Relaxed point defects in Nb2N4Be3 (P63/mmc)

Each is one defect in a periodic cell, named by the atoms that it adds and removes. Nearby atoms may have rearranged, and its site needn't be the most stable one. Unless it was free, the lattice is the bulk crystal's, which may come from another functional.

One interstitial Be atom (Be37N48Nb24, charge -3, atomic moments summing to 0.9 μB), loosely relaxed in r2SCAN:
109
Lattice="8.8408 5.1042 0 0 10.2084 0 0 0 10.2628" pbc="T T T"
Be 2.937 3.491 0.524
Be 1.373 6.02 0.535
Be 4.506 6.014 0.536
Be 7.303 6.009 0.549
Be 5.888 8.4 0.555
Be 7.421 11.109 0.552
Be 8.833 13.5 0.553
Be 1.647 11.039 0.681
Be 4.208 11.035 0.682
N 2.938 1.992 1.008
N 7.417 4.29 1.109
N 1.497 4.36 1.061
N 4.388 4.354 1.072
N 2.944 6.712 1.064
N 8.815 6.743 1.119
N 5.928 6.782 1.105
N 1.353 9.303 1.089
N 4.527 9.309 1.084
N 7.309 9.395 1.111
N 5.909 11.85 1.121
N 8.793 11.889 1.104
Be 2.91 11.44 2.32
Nb 1.333 2.734 2.531
Nb 4.549 2.715 2.528
Nb 4.45 7.603 2.536
Nb 2.935 5.126 2.566
Nb 5.898 5.074 2.559
Nb 8.837 5.108 2.562
Nb 1.411 7.601 2.551
Nb 7.39 7.674 2.564
Nb 5.879 10.213 2.562
Nb 8.834 10.181 2.565
Nb 7.321 12.779 2.57
Nb 2.949 9.531 2.795
N 2.943 1.725 3.934
N 4.374 4.306 4.038
N 7.411 4.296 4.025
N 8.83 6.747 4.009
N 5.906 6.792 4.012
N 7.317 9.396 4.021
N 5.892 11.851 4.017
N 8.81 11.895 4.023
N 1.515 4.307 4.051
N 2.939 6.706 4.06
N 1.301 9.35 4.118
N 4.586 9.363 4.123
Be 2.941 3.312 4.549
Be 1.553 11.101 4.529
Be 4.339 11.107 4.54
Be 1.39 6.002 4.583
Be 4.489 6.005 4.574
Be 7.285 5.997 4.572
Be 5.898 8.394 4.604
Be 7.431 11.1 4.57
Be 8.826 13.496 4.604
Be 0.01 1.809 5.681
Be 1.385 4.207 5.702
Be 4.505 4.207 5.694
Be 7.269 4.204 5.693
Be 2.942 6.93 5.683
Be 1.523 9.317 5.731
Be 4.36 9.319 5.732
Be 7.46 9.307 5.69
Be 5.88 12.017 5.687
N 2.945 3.467 6.243
N 1.422 0.834 6.25
N 0 3.403 6.286
N 5.887 3.403 6.285
N 1.506 5.938 6.268
N 4.376 5.937 6.262
N 7.423 5.928 6.261
N 2.943 8.518 6.295
N 5.923 8.555 6.291
N 4.463 11.043 6.256
N 7.299 11.028 6.259
N 8.804 13.661 6.292
Nb 1.514 2.539 7.701
Nb 4.373 2.543 7.701
Nb 2.947 5.128 7.678
Nb 8.84 5.112 7.708
Nb 5.891 5.154 7.693
Nb 1.427 7.642 7.699
Nb 4.459 7.636 7.698
Nb 7.343 7.635 7.709
Nb 5.893 10.211 7.708
Nb 2.939 10.255 7.708
Nb 8.826 10.257 7.694
Nb 7.386 12.732 7.71
N 0.003 3.4 9.114
N 5.884 3.4 9.116
N 2.946 3.525 9.102
N 1.509 5.943 9.11
N 4.375 5.939 9.113
N 7.422 5.92 9.133
N 2.944 8.51 9.106
N 5.908 8.557 9.127
N 7.301 11.022 9.136
N 8.818 13.661 9.125
N 1.433 11.023 9.172
N 4.449 11.025 9.168
Be 0.063 1.797 9.733
Be 1.362 4.236 9.671
Be 4.524 4.229 9.677
Be 7.268 4.201 9.71
Be 2.941 6.915 9.701
Be 1.55 9.299 9.721
Be 4.339 9.305 9.714
Be 7.459 9.303 9.713
Be 5.82 12.001 9.736

One interstitial Nb atom (Be36N48Nb25, charge +3), loosely relaxed in r2SCAN:
109
Lattice="8.8408 5.1042 0 0 10.2084 0 0 0 10.2628" pbc="T T T"
Be 0.003 3.183 0.514
Be 2.754 8.619 0.512
Be 6.085 13.717 0.514
Be 2.967 3.382 0.66
Be 1.444 5.951 0.659
Be 4.431 5.983 0.659
Be 5.876 8.484 0.658
Be 4.409 11.087 0.659
Be 7.395 11.052 0.66
N 3.032 1.753 1.139
N 1.48 4.23 1.072
N 4.44 4.272 1.072
N 2.922 6.814 1.071
N 5.812 6.853 1.137
N 7.362 9.331 1.072
N 4.401 9.376 1.071
N 8.839 11.812 1.139
N 5.917 11.916 1.071
N 0.008 1.746 1.259
N 1.513 9.336 1.259
N 7.331 14.435 1.259
Nb 1.463 2.532 2.597
Nb 4.489 2.591 2.606
Nb 2.949 5.106 2.601
Nb 5.919 5.107 2.597
Nb 8.839 5.105 2.628
Nb 7.38 7.63 2.596
Nb 1.463 7.673 2.596
Nb 4.355 7.692 2.601
Nb 8.839 10.131 2.604
Nb 2.927 10.212 2.595
Nb 5.897 10.206 2.601
Nb 7.377 12.78 2.597
N 0.001 1.649 4.029
N 2.977 1.718 3.984
N 1.537 4.273 4.012
N 4.373 4.293 4.012
N 2.933 6.739 4.017
N 0 6.769 3.984
N 5.862 6.823 3.987
N 1.43 9.382 4.028
N 4.471 9.403 4.017
N 7.309 9.376 4.013
N 5.908 11.844 4.012
N 7.413 14.487 4.029
Be 1.566 0.905 4.587
Be 2.945 3.301 4.585
Be 1.387 6.009 4.585
Be 4.507 6.004 4.584
Be 7.269 6.01 4.589
Be 5.893 8.406 4.584
Be 4.33 11.106 4.585
Be 7.453 11.11 4.586
Be 8.839 13.502 4.586
Be 0 1.81 5.675
Be 1.386 4.202 5.676
Be 4.509 4.205 5.676
Be 7.274 4.199 5.674
Be 2.947 6.905 5.678
Be 1.569 9.302 5.673
Be 4.333 9.306 5.677
Be 7.453 9.304 5.676
Be 5.894 12.01 5.676
N 1.425 0.825 6.234
N 2.93 3.467 6.248
N 1.531 5.936 6.249
N 4.369 5.908 6.245
N 7.409 5.93 6.234
N 5.907 8.573 6.244
N 4.465 11.018 6.248
N 7.302 11.039 6.249
N 8.838 13.662 6.233
N 5.861 3.385 6.277
N 2.976 8.489 6.275
N 8.839 8.543 6.277
Nb 8.839 15.308 7.635
Nb 1.462 2.532 7.666
Nb 4.353 2.513 7.655
Nb 2.945 5.106 7.662
Nb 5.918 5.101 7.668
Nb 0.001 5.182 7.656
Nb 4.484 7.622 7.658
Nb 7.381 7.64 7.664
Nb 1.458 7.68 7.668
Nb 2.921 10.207 7.665
Nb 5.89 10.207 7.661
Nb 7.376 12.783 7.664
N 1.51 0.877 9.002
N 7.329 5.978 9.002
N 8.833 13.566 9.002
N 0.003 3.501 9.123
N 3.03 8.459 9.125
N 5.809 13.559 9.123
N 2.924 3.396 9.19
N 4.44 5.938 9.19
N 1.479 5.981 9.189
N 5.919 8.499 9.189
N 4.4 11.041 9.189
N 7.361 11.082 9.189
Be 4.431 4.226 9.602
Be 1.446 4.26 9.602
Be 2.966 6.829 9.602
Be 4.41 9.33 9.602
Be 7.397 9.362 9.602
Be 5.873 11.93 9.601
Be 2.756 1.595 9.746
Be 6.087 6.693 9.749
Be 8.838 12.129 9.748
Nb 0 0 10.261

One interstitial Nb atom (Be36N48Nb25, charge +5), loosely relaxed in r2SCAN:
109
Lattice="8.8408 5.1042 0 0 10.2084 0 0 0 10.2628" pbc="T T T"
Nb 0 0 -0.001
Be 6.091 3.517 0.514
Be 8.839 8.278 0.514
Be 2.75 8.62 0.514
Be 2.967 3.376 0.658
Be 1.44 5.95 0.657
Be 4.434 5.983 0.656
Be 5.875 8.48 0.657
Be 4.408 11.09 0.656
Be 7.399 11.056 0.658
N 3.027 1.748 1.139
N 1.475 4.221 1.075
N 4.447 4.271 1.074
N 2.918 6.82 1.074
N 5.814 6.851 1.137
N 7.364 9.326 1.075
N 4.392 9.375 1.074
N 8.839 11.816 1.14
N 5.921 11.925 1.074
N 0 1.704 1.266
N 7.366 4.252 1.265
N 1.475 9.356 1.266
Nb 1.466 2.536 2.595
Nb 4.485 2.589 2.602
Nb 0 5.029 2.602
Nb 2.947 5.104 2.595
Nb 5.911 5.104 2.595
Nb 7.374 7.642 2.595
Nb 1.466 7.669 2.592
Nb 4.356 7.692 2.601
Nb 2.931 10.21 2.591
Nb 5.889 10.209 2.595
Nb 7.374 12.773 2.594
Nb 0.001 0.003 2.668
N 2.971 1.716 3.977
N 1.539 4.277 4.009
N 4.37 4.296 4.01
N 7.401 4.274 4.025
N 2.934 6.737 4.01
N 5.87 6.819 3.98
N 8.84 6.767 4.025
N 1.443 9.376 4.021
N 4.473 9.402 4.01
N 7.304 9.38 4.009
N 5.905 11.841 4.009
N 8.84 11.882 3.977
Be 1.587 0.918 4.6
Be 2.947 3.304 4.587
Be 1.385 6.007 4.587
Be 4.507 6.004 4.587
Be 7.251 6.022 4.603
Be -0.001 8.375 4.6
Be 5.894 8.407 4.587
Be 4.331 11.109 4.588
Be 7.453 11.109 4.586
Be 0.001 1.833 5.661
Be 1.388 4.203 5.676
Be 4.51 4.203 5.676
Be 7.253 4.187 5.661
Be 2.945 6.905 5.675
Be 1.59 9.291 5.659
Be 4.333 9.308 5.675
Be 7.455 9.305 5.675
Be 5.894 12.009 5.676
N 1.441 0.832 6.235
N 7.398 5.937 6.241
N 0.001 8.546 6.236
N 0.001 3.43 6.285
N 2.935 3.471 6.254
N 1.535 5.932 6.253
N 4.367 5.91 6.253
N 2.97 8.493 6.282
N 5.906 8.574 6.253
N 4.471 11.015 6.254
N 7.302 11.035 6.253
N 5.871 13.597 6.285
Nb 0.006 10.209 7.593
Nb 1.462 2.54 7.667
Nb 4.358 2.516 7.66
Nb 2.948 5.105 7.667
Nb 5.907 5.103 7.67
Nb 4.482 7.62 7.661
Nb 7.378 7.646 7.67
Nb 1.464 7.672 7.668
Nb 2.925 10.208 7.669
Nb 5.898 10.205 7.667
Nb 8.837 10.28 7.66
Nb 7.373 12.773 7.667
N 1.475 0.853 8.995
N 7.365 5.955 8.993
N 8.839 13.608 8.995
N 0.001 3.495 9.122
N 3.027 8.46 9.122
N 5.814 13.564 9.121
N 2.919 3.388 9.185
N 4.448 5.937 9.186
N 1.475 5.986 9.186
N 5.923 8.491 9.186
N 4.394 11.04 9.185
N 7.366 11.091 9.186
Be 4.432 4.222 9.603
Be 1.441 4.257 9.603
Be 2.965 6.832 9.603
Be 4.406 9.328 9.603
Be 7.4 9.362 9.604
Be 5.874 11.936 9.602
Be 6.09 6.692 9.745
Be 0.001 7.034 9.747
Be 2.749 11.794 9.747

One interstitial Nb atom (Be36N48Nb25, charge -1), loosely relaxed in r2SCAN:
109
Lattice="8.8408 5.1042 0 0 10.2084 0 0 0 10.2628" pbc="T T T"
Be 4.476 6.054 0.537
Be 7.3 6.098 0.542
Be 2.94 3.307 0.589
Be 1.372 5.995 0.594
Be 0.068 8.377 0.564
Be 5.883 8.378 0.59
Be 1.577 11.113 0.59
Be 4.287 11.08 0.582
Be 7.473 11.082 0.587
Nb 6.088 3.591 0.782
N 7.799 4.512 0.818
N 4.196 4.455 0.934
N 0.039 1.696 1.132
N 1.496 4.293 1.128
N 2.907 6.768 1.134
N 1.487 9.385 1.134
N 4.464 9.364 1.138
N 7.309 9.366 1.138
N 5.858 11.774 1.121
N 5.878 6.765 1.183
N 2.968 11.915 1.189
N 8.809 11.904 1.193
Nb 1.428 2.583 2.589
Nb 2.922 5.095 2.592
Nb 1.499 7.673 2.597
Nb 4.361 7.661 2.592
Nb 7.402 7.653 2.59
Nb 2.942 10.139 2.597
Nb 8.839 10.138 2.601
Nb 0.007 10.203 2.562
Nb 5.888 10.156 2.608
Nb 5.778 5.025 2.79
Nb 7.306 12.632 2.796
Nb 4.491 12.66 2.752
N 2.867 1.661 4.042
N 1.509 4.265 4.037
N 2.947 6.742 4.043
N 8.826 6.741 4.031
N 1.415 9.372 4.029
N 4.456 9.355 4.041
N 7.322 9.359 4.044
N 4.314 4.196 4.076
N 0.076 6.769 4.065
N 5.901 6.877 4.056
N 5.874 11.737 4.131
N 7.413 14.475 4.063
Be 1.514 0.885 4.571
Be 2.911 3.272 4.602
Be 1.412 5.989 4.593
Be 7.282 6.012 4.586
Be 4.507 6.065 4.604
Be 0.017 8.408 4.593
Be 5.896 8.416 4.602
Be 4.288 11.088 4.613
Be 7.488 11.078 4.625
Be 1.36 4.201 5.693
Be 4.486 4.198 5.71
Be 2.937 6.917 5.696
Be 8.833 6.939 5.676
Be 1.592 9.299 5.676
Be 4.327 9.289 5.701
Be 7.453 9.29 5.704
Be 5.888 11.959 5.745
Be 7.268 14.396 5.697
N 1.432 0.827 6.247
N 2.908 3.46 6.268
N 1.513 5.923 6.265
N 4.363 5.923 6.257
N 7.413 5.933 6.257
N 2.95 8.502 6.287
N 8.831 8.518 6.293
N 0.005 8.563 6.26
N 5.891 8.572 6.272
N 4.445 11.002 6.282
N 7.32 11.018 6.291
N 5.881 13.597 6.295
Nb 0.035 0.021 7.626
Nb 1.493 2.536 7.691
Nb 4.337 2.514 7.668
Nb 2.916 5.122 7.674
Nb 5.884 5.14 7.7
Nb 1.44 7.639 7.679
Nb 4.452 7.629 7.69
Nb 7.333 7.643 7.686
Nb 2.942 10.246 7.701
Nb 5.89 10.185 7.702
Nb 8.826 10.26 7.712
Nb 7.392 12.744 7.713
N 5.759 3.325 8.999
N 1.427 0.826 9.144
N 2.88 3.455 9.118
N 1.51 5.94 9.149
N 4.345 5.98 9.086
N 7.446 6.026 9.063
N 0.103 8.542 9.073
N 2.955 8.503 9.101
N 8.834 8.522 9.108
N 4.443 10.992 9.149
N 5.891 8.547 9.159
N 7.306 11.016 9.162
Be 7.785 4.498 9.533
Be 4.264 4.341 9.577
Be 5.853 11.826 9.588
Be 0.051 1.854 9.72
Be 1.367 4.208 9.72
Be 2.898 6.929 9.717
Be 1.617 9.314 9.722
Be 4.33 9.276 9.722
Be 7.446 9.276 9.729

One interstitial Nb atom (Be36N48Nb25, charge -3), loosely relaxed in r2SCAN:
109
Lattice="8.8408 5.1042 0 0 10.2084 0 0 0 10.2628" pbc="T T T"
Be 7.309 6.075 0.544
Be 4.285 11.047 0.543
Be 2.91 3.289 0.554
Be 1.354 6.022 0.599
Be 4.498 6.042 0.554
Be 5.899 8.389 0.59
Be 1.579 11.112 0.589
Be 7.43 11.102 0.614
Be 8.834 13.532 0.615
Nb 5.808 3.454 0.829
N 4.085 4.445 0.848
N 7.598 4.481 0.953
N 5.809 11.597 0.955
N 0.04 1.682 1.119
N 1.477 4.306 1.126
N 2.901 6.774 1.126
N 4.456 9.331 1.119
N 7.321 9.347 1.129
N 1.459 9.4 1.13
N 5.903 6.777 1.167
N 2.976 11.913 1.168
N 8.778 11.943 1.189
Nb 0.039 0.029 2.595
Nb 1.451 2.586 2.587
Nb 2.961 5.096 2.559
Nb 1.492 7.681 2.598
Nb 4.378 7.657 2.587
Nb 7.42 7.673 2.595
Nb 2.955 10.149 2.595
Nb 5.887 10.158 2.596
Nb 8.83 10.174 2.597
Nb 6.035 5.082 2.764
Nb 4.512 12.646 2.765
Nb 7.31 12.789 2.887
N 1.543 4.271 4.031
N 2.965 6.734 4.031
N 1.445 9.377 4.046
N 7.334 9.369 4.047
N 0.012 1.664 4.056
N 2.867 1.669 4.077
N 4.384 4.272 4.054
N 0.121 6.733 4.073
N 5.879 6.889 4.078
N 4.457 9.363 4.057
N 5.908 11.762 4.136
N 7.499 14.52 4.133
Be 1.532 0.894 4.593
Be 2.936 3.298 4.579
Be 1.451 5.966 4.572
Be 4.503 6.015 4.58
Be 7.286 6.044 4.602
Be 0.038 8.371 4.606
Be 5.884 8.432 4.594
Be 4.3 11.083 4.602
Be 7.503 11.092 4.608
Be 0.005 1.82 5.699
Be 1.372 4.193 5.682
Be 4.515 4.197 5.687
Be 2.947 6.922 5.682
Be 1.578 9.305 5.695
Be 4.319 9.292 5.7
Be 7.464 9.291 5.695
Be 5.898 11.965 5.741
Be 7.32 14.427 5.739
N 1.416 0.817 6.266
N 0 3.408 6.287
N 2.935 3.463 6.254
N 1.524 5.924 6.257
N 4.36 5.932 6.254
N 7.424 5.95 6.277
N 2.941 8.502 6.287
N 0.023 8.562 6.277
N 5.894 8.571 6.268
N 4.451 11.01 6.277
N 7.331 11.009 6.278
N 5.899 13.607 6.285
Nb 0.02 0.016 7.682
Nb 1.504 2.533 7.683
Nb 4.373 2.53 7.684
Nb 2.915 5.121 7.656
Nb 5.886 5.154 7.683
Nb 1.433 7.638 7.699
Nb 4.452 7.637 7.683
Nb 7.329 7.642 7.695
Nb 2.935 10.244 7.694
Nb 5.89 10.182 7.682
Nb 8.836 10.249 7.7
Nb 7.409 12.733 7.692
N 5.911 13.6 8.984
N 1.429 0.828 9.149
N 2.867 3.442 9.082
N 4.344 6.002 9.082
N 7.433 5.992 9.091
N 2.94 8.503 9.107
N 8.839 8.512 9.107
N 0.041 8.566 9.132
N 5.889 8.554 9.149
N 4.418 10.981 9.09
N 7.334 10.992 9.133
N 1.509 5.933 9.151
Be 4.21 4.373 9.526
Be 7.511 4.364 9.595
Be 5.867 11.73 9.595
Be 0.044 1.831 9.712
Be 1.35 4.223 9.722
Be 2.909 6.925 9.722
Be 1.576 9.304 9.73
Be 4.329 9.252 9.712
Be 7.463 9.293 9.73

One interstitial Nb atom (Be36N48Nb25, charge +2, atomic moments summing to 0.9 μB), loosely relaxed in r2SCAN:
109
Lattice="8.8408 5.1042 0 0 10.2084 0 0 0 10.2628" pbc="T T T"
Nb 0 -0.001 0
Be 0.002 3.175 0.511
Be 2.744 8.623 0.511
Be 6.091 13.721 0.511
Be 2.968 3.381 0.66
Be 1.443 5.95 0.659
Be 4.431 5.984 0.659
Be 5.873 8.483 0.659
Be 4.41 11.087 0.659
Be 7.396 11.052 0.659
N 3.032 1.753 1.137
N 1.48 4.23 1.069
N 4.44 4.272 1.07
N 2.921 6.812 1.068
N 5.811 6.853 1.136
N 7.361 9.331 1.07
N 4.401 9.376 1.068
N 8.839 11.81 1.137
N 5.917 11.916 1.067
N 0.007 1.752 1.275
N 1.518 9.333 1.279
N 7.327 14.432 1.273
Nb 1.462 2.53 2.599
Nb 4.49 2.595 2.607
Nb 2.953 5.106 2.599
Nb 5.923 5.103 2.598
Nb 7.382 7.633 2.597
Nb 1.463 7.668 2.599
Nb 4.352 7.695 2.605
Nb 8.837 10.126 2.606
Nb 0.006 10.208 2.622
Nb 2.932 10.213 2.599
Nb 5.893 10.206 2.599
Nb 7.38 12.785 2.597
N 0.001 1.649 4.033
N 1.539 4.275 4.016
N 4.376 4.295 4.016
N 2.936 6.738 4.021
N 0.001 6.767 3.989
N 5.862 6.823 3.989
N 1.434 9.38 4.033
N 4.475 9.401 4.022
N 7.309 9.375 4.016
N 5.91 11.844 4.016
N 2.981 11.928 3.989
N 7.415 14.488 4.034
Be 2.947 3.302 4.585
Be 1.39 6.007 4.583
Be 4.506 6.007 4.582
Be 7.271 6.01 4.587
Be 0.001 8.401 4.584
Be 5.891 8.407 4.582
Be 1.564 11.11 4.584
Be 4.333 11.105 4.583
Be 7.454 11.109 4.585
Be 1.386 4.203 5.676
Be 4.507 4.207 5.679
Be 7.276 4.202 5.678
Be 2.949 6.906 5.68
Be 8.839 6.911 5.677
Be 1.569 9.302 5.675
Be 4.335 9.305 5.68
Be 7.451 9.305 5.678
Be 5.893 12.01 5.677
N 1.426 0.825 6.228
N 2.93 3.469 6.245
N 1.531 5.937 6.246
N 4.365 5.911 6.24
N 7.405 5.933 6.229
N 5.905 8.575 6.241
N 4.465 11.017 6.246
N 7.301 11.037 6.245
N 8.839 13.662 6.229
N 5.86 3.384 6.273
N 2.978 8.489 6.273
N 8.84 8.545 6.273
Nb 8.834 5.106 7.634
Nb 1.461 2.527 7.665
Nb 2.945 5.106 7.664
Nb 5.908 5.099 7.663
Nb 0.003 5.184 7.654
Nb 4.489 7.618 7.654
Nb 7.377 7.645 7.661
Nb 1.459 7.68 7.667
Nb 2.918 10.21 7.666
Nb 5.889 10.207 7.664
Nb 4.348 12.717 7.654
Nb 7.377 12.781 7.662
N 1.513 0.88 8.989
N 7.324 5.979 8.982
N 8.833 13.561 8.986
N 0.002 3.502 9.124
N 3.03 8.458 9.125
N 5.807 13.558 9.124
N 2.924 3.396 9.194
N 4.439 5.936 9.193
N 1.479 5.98 9.191
N 5.919 8.5 9.193
N 4.4 11.041 9.191
N 7.361 11.082 9.192
Be 4.431 4.225 9.602
Be 1.445 4.259 9.602
Be 2.966 6.829 9.602
Be 4.41 9.329 9.602
Be 7.397 9.362 9.601
Be 5.873 11.93 9.601
Be 2.749 1.591 9.75
Be 6.096 6.688 9.75
Be 8.838 12.137 9.75

One interstitial Nb atom (Be36N48Nb25, charge +4, atomic moments summing to 0.9 μB), loosely relaxed in r2SCAN:
109
Lattice="8.8408 5.1042 0 0 10.2084 0 0 0 10.2628" pbc="T T T"
Be 0.002 3.175 0.511
Be 2.75 8.621 0.512
Be 6.089 13.722 0.511
Be 2.967 3.38 0.66
Be 1.442 5.95 0.658
Be 4.433 5.984 0.659
Be 5.875 8.482 0.659
Be 4.409 11.089 0.659
Be 7.397 11.053 0.658
N 3.03 1.752 1.141
N 1.477 4.226 1.074
N 4.444 4.272 1.075
N 2.919 6.819 1.073
N 5.813 6.853 1.139
N 7.364 9.327 1.074
N 4.396 9.376 1.074
N 8.838 11.812 1.139
N 5.92 11.92 1.073
N 0.005 1.726 1.262
N 1.494 9.346 1.264
N 7.345 14.443 1.263
Nb 1.465 2.533 2.596
Nb 0.001 5.031 2.604
Nb 2.944 5.11 2.597
Nb 5.922 5.113 2.595
Nb 8.832 5.105 2.649
Nb 7.378 7.632 2.596
Nb 1.455 7.664 2.594
Nb 4.36 7.69 2.602
Nb 2.93 10.218 2.595
Nb 5.896 10.209 2.597
Nb 4.484 12.795 2.604
Nb 7.386 12.774 2.594
N 0 1.655 4.029
N 2.974 1.718 3.982
N 1.538 4.276 4.011
N 4.372 4.297 4.009
N 2.933 6.74 4.013
N 5.867 6.821 3.986
N 1.435 9.379 4.024
N 4.473 9.403 4.012
N 7.308 9.377 4.011
N 5.908 11.844 4.011
N 8.84 11.877 3.984
N 7.406 14.483 4.03
Be 1.578 0.911 4.594
Be 2.946 3.305 4.585
Be 1.386 6.008 4.586
Be 4.507 6.006 4.585
Be 7.26 6.016 4.598
Be 5.894 8.407 4.585
Be 4.331 11.109 4.585
Be 7.452 11.108 4.587
Be 8.839 13.489 4.595
Be 0.001 1.822 5.668
Be 1.387 4.204 5.676
Be 4.509 4.206 5.674
Be 2.947 6.906 5.676
Be 1.581 9.295 5.664
Be 4.334 9.308 5.675
Be 7.455 9.304 5.675
Be 5.893 12.009 5.676
Be 7.262 14.4 5.669
N 1.433 0.827 6.234
N 4.368 5.911 6.248
N 7.405 5.932 6.238
N -0.001 8.552 6.235
N 5.907 8.574 6.248
N 0 3.434 6.28
N 5.864 3.387 6.28
N 2.933 3.471 6.25
N 1.534 5.935 6.251
N 2.975 8.492 6.276
N 4.468 11.017 6.25
N 7.3 11.036 6.251
Nb 0.003 10.208 7.615
Nb 1.464 2.534 7.665
Nb 4.35 2.513 7.656
Nb 2.951 5.107 7.663
Nb 5.908 5.102 7.668
Nb 4.483 7.62 7.659
Nb 7.378 7.642 7.667
Nb 1.471 7.679 7.665
Nb 2.925 10.204 7.665
Nb 5.889 10.205 7.663
Nb 8.84 10.283 7.656
Nb 7.37 12.779 7.666
N 1.496 0.866 8.998
N 7.345 5.965 8.998
N 8.837 13.583 8.995
N 0.002 3.498 9.12
N 3.029 8.461 9.123
N 5.809 13.561 9.12
N 2.921 3.393 9.188
N 4.444 5.938 9.189
N 1.478 5.984 9.186
N 5.921 8.494 9.188
N 4.396 11.041 9.188
N 7.362 11.085 9.187
Be 4.431 4.225 9.604
Be 1.443 4.259 9.602
Be 2.965 6.831 9.603
Be 4.408 9.33 9.604
Be 7.399 9.361 9.603
Be 5.873 11.933 9.602
Be 8.839 12.134 9.748
Be 2.751 1.59 9.75
Be 6.09 6.692 9.75
Nb 8.84 15.31 10.26

One interstitial Nb atom (Be36N48Nb25, charge -2, atomic moments summing to 0.9 μB), loosely relaxed in r2SCAN:
109
Lattice="8.8408 5.1042 0 0 10.2084 0 0 0 10.2628" pbc="T T T"
Be 7.312 6.054 0.541
Be 2.88 3.28 0.565
Be 1.362 6.015 0.595
Be 4.483 6.084 0.556
Be 0.004 8.416 0.598
Be 5.902 8.383 0.592
Be 1.579 11.104 0.592
Be 4.319 11.071 0.575
Be 7.476 11.083 0.59
Nb 5.708 3.554 0.767
N 4.003 4.499 0.842
N 7.582 4.447 0.949
N 0.035 1.668 1.125
N 1.458 4.296 1.135
N 2.898 6.794 1.134
N 1.453 9.396 1.131
N 4.476 9.358 1.126
N 7.322 9.357 1.133
N 5.894 11.719 1.066
N 5.904 6.769 1.176
N 2.978 11.909 1.18
N 8.8 11.924 1.185
Nb 1.439 2.576 2.596
Nb 2.933 5.105 2.572
Nb 1.501 7.688 2.589
Nb 4.377 7.663 2.592
Nb 7.42 7.667 2.596
Nb 2.947 10.137 2.599
Nb 0.027 10.216 2.594
Nb 5.896 10.15 2.606
Nb 8.834 10.157 2.603
Nb 6.021 5.058 2.771
Nb 4.479 12.633 2.776
Nb 7.278 12.718 2.766
N 1.532 4.271 4.035
N 2.958 6.741 4.033
N 0.084 6.759 4.048
N 1.438 9.375 4.039
N 7.333 9.359 4.045
N 0.003 1.643 4.053
N 2.87 1.668 4.074
N 4.377 4.27 4.056
N 5.881 6.878 4.067
N 4.465 9.363 4.058
N 5.918 11.754 4.127
N 7.481 14.434 4.094
Be 1.534 0.887 4.593
Be 2.932 3.3 4.59
Be 1.427 5.986 4.576
Be 4.504 6.011 4.583
Be 7.283 6.052 4.6
Be 0.024 8.375 4.596
Be 5.887 8.421 4.6
Be 4.299 11.078 4.615
Be 7.494 11.098 4.607
Be 0.009 1.813 5.699
Be 1.362 4.193 5.681
Be 4.521 4.19 5.69
Be 2.954 6.931 5.68
Be 1.583 9.301 5.692
Be 4.332 9.291 5.709
Be 7.463 9.291 5.699
Be 5.895 11.961 5.741
Be 7.308 14.417 5.719
N 2.94 3.459 6.26
N 1.514 5.929 6.252
N 4.368 5.93 6.257
N 7.421 5.927 6.264
N 2.954 8.51 6.29
N 8.839 8.502 6.287
N 0.038 8.562 6.266
N 5.897 8.568 6.271
N 1.428 11.025 6.266
N 4.464 11.017 6.286
N 7.337 10.998 6.275
N 5.904 13.6 6.288
Nb 2.91 5.128 7.634
Nb 1.507 2.528 7.682
Nb 5.898 5.138 7.701
Nb 1.445 7.643 7.693
Nb 4.457 7.641 7.686
Nb 7.326 7.629 7.695
Nb 0.028 10.22 7.676
Nb 5.901 10.183 7.695
Nb 8.837 10.243 7.7
Nb 2.952 10.257 7.706
Nb 4.39 12.741 7.706
Nb 7.451 12.72 7.668
N 6.021 13.537 8.978
N 2.848 3.443 9.077
N 1.515 5.933 9.146
N 4.337 6.02 9.074
N 7.439 5.974 9.091
N 2.953 8.518 9.109
N 8.836 8.502 9.104
N 0.063 8.561 9.125
N 4.469 11.008 9.137
N 7.344 10.989 9.143
N 1.435 0.829 9.152
N 5.898 8.549 9.157
Be 4.035 4.477 9.549
Be 5.926 11.804 9.591
Be 7.517 14.54 9.583
Be 0.046 1.821 9.714
Be 1.331 4.217 9.723
Be 2.899 6.95 9.723
Be 1.582 9.308 9.726
Be 4.342 9.271 9.721
Be 7.459 9.277 9.724
